Relaxed surfaces of CaCdSn2As4 (I-4)

Miller indices refer to the conventional cell with roughly a = 6.4 Å, c = 11.7 Å. A slab's termination, or an adsorbate's site, needn't be the most stable one. Unless it was free, the lattice is the bulk crystal's, which may come from another functional.

A (100) slab (16 As, 4 Ca, 4 Cd and 8 Sn atoms), relaxed in r2SCAN+rVV10 with the first 12 atoms held:
32
Lattice="6.3858 0 0 0 11.6593 0 0 0 27.6496" pbc="T T F"
Ca 0 0 12.228
Cd 3.193 2.915 12.228
Sn 0 5.83 12.228
Sn 3.193 8.744 12.228
As 1.525 7.342 13.691
As 4.923 4.317 13.754
As 4.656 10.146 13.896
As 1.668 1.513 13.959
Sn 3.193 0 15.421
Sn 0 2.915 15.421
Ca 3.193 5.83 15.421
Cd 0 8.744 15.421
As 1.079 0.758 7.513
As 5.579 10.779 7.537
Sn 6.378 2.891 8.758
Sn 3.368 0.032 8.932
Cd 6.191 9.162 9.506
Ca 3.99 4.682 9.594
As 4.679 1.689 10.471
As 1.941 10.238 10.597
As 1.426 4.258 10.651
As 4.777 7.267 10.687
As 4.802 1.438 16.962
As 1.766 10.088 16.999
As 1.252 4.408 17.052
As 4.9 7.518 17.179
Cd 3.387 3.333 18.143
Ca 5.588 10.512 18.056
Sn 6.211 5.861 18.718
Sn 3.201 8.721 18.892
As 4 4.95 20.113
As 2.114 6.587 20.137

A (213) slab (20 As, 5 Ca, 5 Cd and 10 Sn atoms), relaxed in r2SCAN+rVV10 with the first 14 atoms held:
40
Lattice="7.3739 0 0 2.7651 14.0089 0 0 0 26.2687" pbc="T T F"
Sn 4.609 7.823 11.279
As 7.276 12.395 11.478
Sn 8.296 10.006 11.855
As 0.675 0.749 12.113
Ca 4.609 12.19 12.43
As 4.334 2.779 12.873
Cd 5.531 0.364 13.005
As 7.994 4.817 13.257
Sn 1.844 2.547 13.581
As 4.511 7.119 13.779
Sn 5.531 4.73 14.156
As 8.049 9.482 14.414
Ca 1.844 6.913 14.731
As 4.334 11.512 15.174
As 2.718 13.316 7.993
As 6.743 10.244 8.267
As 3.537 1 8.489
As 7.579 3.511 8.691
Cd 4.435 11.506 8.687
Ca 2.062 8.302 8.797
Sn 7.683 12.819 8.997
Sn 1.102 1.224 9.48
As 3.536 6.029 9.719
Ca 4.897 3.307 9.863
As 6.92 8.563 10.108
Cd 1.268 4.896 10.58
As 3.333 10.063 10.805
Cd 5.542 9.159 15.227
As 7.858 13.518 15.567
Sn 9.183 11.336 15.812
Ca 6.306 1.992 15.916
As 1.754 1.683 16.082
As 5.277 4.559 16.818
Cd 2.68 3.956 16.852
Sn 5.56 13.23 16.924
Sn 6.514 6.774 17.554
As 1.638 6.235 17.669
Sn 2.972 8.466 17.862
As 6.181 9.3 17.971
As 8.418 10.233 18.212

A (101) slab (24 As, 6 Ca, 6 Cd and 12 Sn atoms), relaxed in r2SCAN+rVV10 with the first 22 atoms held:
48
Lattice="7.3739 0 0 -1.8437 11.5123 0 0 0 31.8224" pbc="T T F"
Ca 4.609 1.328 12.375
Ca 0 7.084 12.375
As 3.44 3.809 13.111
As -1.169 9.565 13.111
Cd 0.922 3.099 13.775
Cd 3.687 8.856 13.775
As -0.275 5.367 14.619
As 2.49 11.123 14.619
Sn 4.609 4.87 15.175
Sn 0 10.627 15.175
As 0.621 1.325 15.787
As 3.386 7.081 15.787
Sn 5.531 0.885 16.576
Sn 0.922 6.642 16.576
As 4.511 3.225 17.185
As -0.098 8.981 17.185
Ca 1.844 2.657 17.976
Ca 4.609 8.413 17.976
As 0.675 5.138 18.712
As 3.44 10.894 18.712
Cd 5.531 4.428 19.376
Cd 0.922 10.184 19.376
As 1.718 7.02 7.852
As 5.281 9.957 8.734
Cd -0.71 7.692 8.854
Cd 2.81 2.333 9.158
Sn 6.758 3.449 9.186
As 1.832 4.864 9.193
Sn 2.85 9.052 9.35
As 1.46 11.396 10.081
As 5.879 5.651 10.378
Sn -1.062 11.069 10.923
Sn 3.446 5.597 11.196
As 0.027 2.045 11.423
As 2.551 7.976 11.671
As 4.17 6.664 20.008
As 1.796 0.971 20.395
Sn 1.769 6.28 20.749
Sn 6.589 0.479 20.774
As 5.6 2.819 21.487
As 0.243 8.277 21.595
Sn 4.893 8.016 22.091
Sn 3.186 2.382 22.521
Ca 1.239 10.732 22.643
Ca -0.757 5.196 22.813
As 4.242 10.427 22.816
As 2.277 4.909 23.007
As 4.078 6.281 23.989
